Relaxed structures from a DFT study of Mg on Ga's site next to a vacancy of O in Ga2O3 (C2/m); on the O site with 3 Ga at a mean 1.91 Å and the Ga site with 6 O at a mean 2.00 Å

They can include metastable forms, forms that only their symmetry keeps from distorting, and reference structures, such as a clean host or a free molecule. Many lattices were held, and may come from another functional. Learned potentials proposed many of the starting structures, and made any amorphous part.

A supercell with the defect (67 Ga, 1 Mg and 101 O atoms, net moment 1 μB), relaxed in HSE06:
169
Lattice="-3.3507 -4.5598 -11.2842 -1.3888 -12.1593 5.641 -10.8679 6.0797 -5.6454" pbc="T T T"
Ga -13.523 1.514 -15.266
O -13.06 -4.562 -13.495
O -13.06 -1.521 -13.496
O -13.062 1.517 -13.494
Ga -10.179 -3.04 -12.951
Ga -10.18 -0.002 -12.96
O -9.185 -4.556 -12.665
O -9.189 -1.519 -12.653
Ga -13.401 -6.081 -12.336
Ga -13.404 -3.042 -12.339
Ga -13.406 -0.001 -12.337
O -11.514 -6.083 -11.654
O -11.519 -3.038 -11.655
O -11.51 0.002 -11.657
O -5.386 -4.56 -11.647
O -13.57 -7.6 -10.93
O -7.44 -6.081 -10.923
O -13.569 -4.56 -10.931
O -7.441 -3.046 -10.917
O -13.573 -1.516 -10.927
Ga -11.688 -10.636 -10.248
Ga -11.678 -7.6 -10.236
Ga -5.56 -6.088 -10.229
Ga -11.681 -4.561 -10.243
Ga -5.545 -3.052 -10.232
Ga -11.69 -1.525 -10.241
Ga -11.685 1.521 -10.244
O -9.76 -7.602 -9.903
O -3.645 -6.086 -9.911
O -9.775 -4.56 -9.931
O -9.782 -1.534 -9.911
O -9.763 1.513 -9.935
Ga -8.751 -9.114 -9.606
Ga -8.77 -6.071 -9.6
Ga -8.785 -3.05 -9.617
Ga -8.82 -0.018 -9.58
O -12.021 -12.159 -9.089
O -12.051 -9.128 -9.095
O -5.912 -7.617 -9.068
O -12.039 -6.075 -9.094
O -5.881 -4.562 -9.08
O -12.034 -3.041 -9.083
O -5.881 -1.535 -9.067
O -12.014 0.001 -9.085
O -12.009 3.044 -9.087
O -8.284 -6.012 -7.864
O -8.353 -12.155 -7.812
O -8.327 -3.018 -7.846
O -8.325 0.002 -7.831
Ga -5.44 -13.679 -7.306
Ga -5.428 -10.642 -7.318
Ga -11.589 -9.108 -7.323
Ga -5.436 -7.598 -7.29
Ga -11.567 -6.089 -7.319
Ga -5.443 -4.562 -7.301
Ga -11.573 -3.043 -7.308
Ga -5.433 -1.524 -7.29
Ga -11.571 -0.001 -7.306
Ga -11.565 3.041 -7.31
O -10.561 -10.627 -7.055
O -10.604 -7.614 -7.077
O -4.451 -12.159 -7.017
O -4.443 -9.125 -7.023
O -4.446 -6.079 -7.02
O -10.588 -4.56 -7.017
O -4.446 -3.044 -7.013
O -10.585 -1.52 -7.015
O -10.579 1.519 -7.022
O -10.578 4.559 -7.022
Ga -8.668 -13.726 -6.685
Ga -8.662 -4.552 -6.7
Ga -2.541 -3.043 -6.687
Ga -8.672 -1.519 -6.672
Ga -8.667 1.528 -6.685
Mg -8.712 -7.475 -6.571
Ga -8.736 -10.78 -6.511
O -6.81 -10.628 -6.06
O -6.78 -13.674 -6.001
O -12.908 -9.131 -6.008
O -6.756 -7.632 -5.999
O -12.905 -6.077 -6.009
O -6.765 -4.54 -5.996
O -6.773 -1.511 -5.999
O -6.771 1.526 -6.015
O -8.841 -9.194 -5.347
O -2.704 -4.564 -5.278
O -8.833 -3.016 -5.277
O -2.698 -1.519 -5.281
O -8.831 0.008 -5.275
O -8.831 3.039 -5.287
O -8.842 -12.212 -5.222
O -8.823 -5.98 -5.219
Ga -6.919 -12.187 -4.566
Ga -6.928 -9.108 -4.639
Ga -13.057 -7.595 -4.607
Ga -6.952 -6.068 -4.593
Ga -6.938 -3.036 -4.59
Ga -6.936 0.001 -4.596
Ga -6.933 3.042 -4.606
O -5.023 -15.201 -4.272
O -5.018 -12.162 -4.279
O -5.022 -9.128 -4.273
O -11.134 -7.593 -4.293
O -5.037 -6.082 -4.269
O -11.176 -4.542 -4.261
O -5.023 -3.032 -4.271
O -11.17 -1.512 -4.267
O -5.023 0.003 -4.274
O -11.161 1.519 -4.274
Ga -4.03 -13.685 -3.979
Ga -4.029 -10.641 -3.979
Ga -10.161 -9.124 -4.004
Ga -4.048 -7.6 -3.984
Ga -10.176 -6.053 -3.968
Ga -4.05 -4.56 -3.984
Ga -10.174 -3.031 -3.986
Ga -4.034 -1.516 -3.981
Ga -10.171 0.001 -3.982
Ga -10.17 3.037 -3.985
O -7.266 -10.64 -3.466
O -7.305 -7.612 -3.452
O -7.261 -4.544 -3.423
O -7.278 -1.513 -3.435
O -7.275 1.526 -3.444
O -3.582 -13.682 -2.205
O -3.585 -10.64 -2.204
O -9.715 -9.121 -2.225
O -3.589 -7.601 -2.208
O -9.72 -6.074 -2.197
O -3.582 -4.562 -2.213
O -9.717 -3.039 -2.211
O -3.575 -1.523 -2.208
O -3.579 1.507 -2.208
Ga -6.826 -10.638 -1.681
Ga -6.834 -7.602 -1.68
Ga -6.82 -4.556 -1.653
Ga -6.823 -1.518 -1.663
O -5.837 -12.157 -1.384
O -5.843 -9.119 -1.38
O -5.844 -6.086 -1.376
O -11.972 -4.557 -1.374
O -5.834 -3.035 -1.367
Ga -10.057 -7.599 -1.055
Ga -3.932 -6.081 -1.054
Ga -3.925 -3.041 -1.051
Ga -3.923 -12.16 -1.047
Ga -3.933 -9.119 -1.048
Ga -10.058 -4.555 -1.046
Ga -3.925 -0.016 -1.042
O -2.045 -9.113 -0.362
O -8.165 -7.601 -0.371
O -2.04 -6.081 -0.364
O -8.165 -4.559 -0.363
O -2.033 -3.041 -0.362
O -4.089 -4.559 0.338
O -4.094 -10.637 0.361
O -4.1 -7.596 0.37
O -10.226 -6.087 0.359
Ga -2.209 -10.635 1.046
Ga -2.212 -7.599 1.043
Ga -2.202 -4.559 1.035
O -6.411 -9.107 1.383
O -6.418 -6.064 1.38
Ga -5.431 -10.634 1.658
Ga -5.428 -7.582 1.681
O -2.537 -12.161 2.203
O -2.563 -9.113 2.21
O -2.574 -6.07 2.204
Ga -2.088 -12.159 3.979
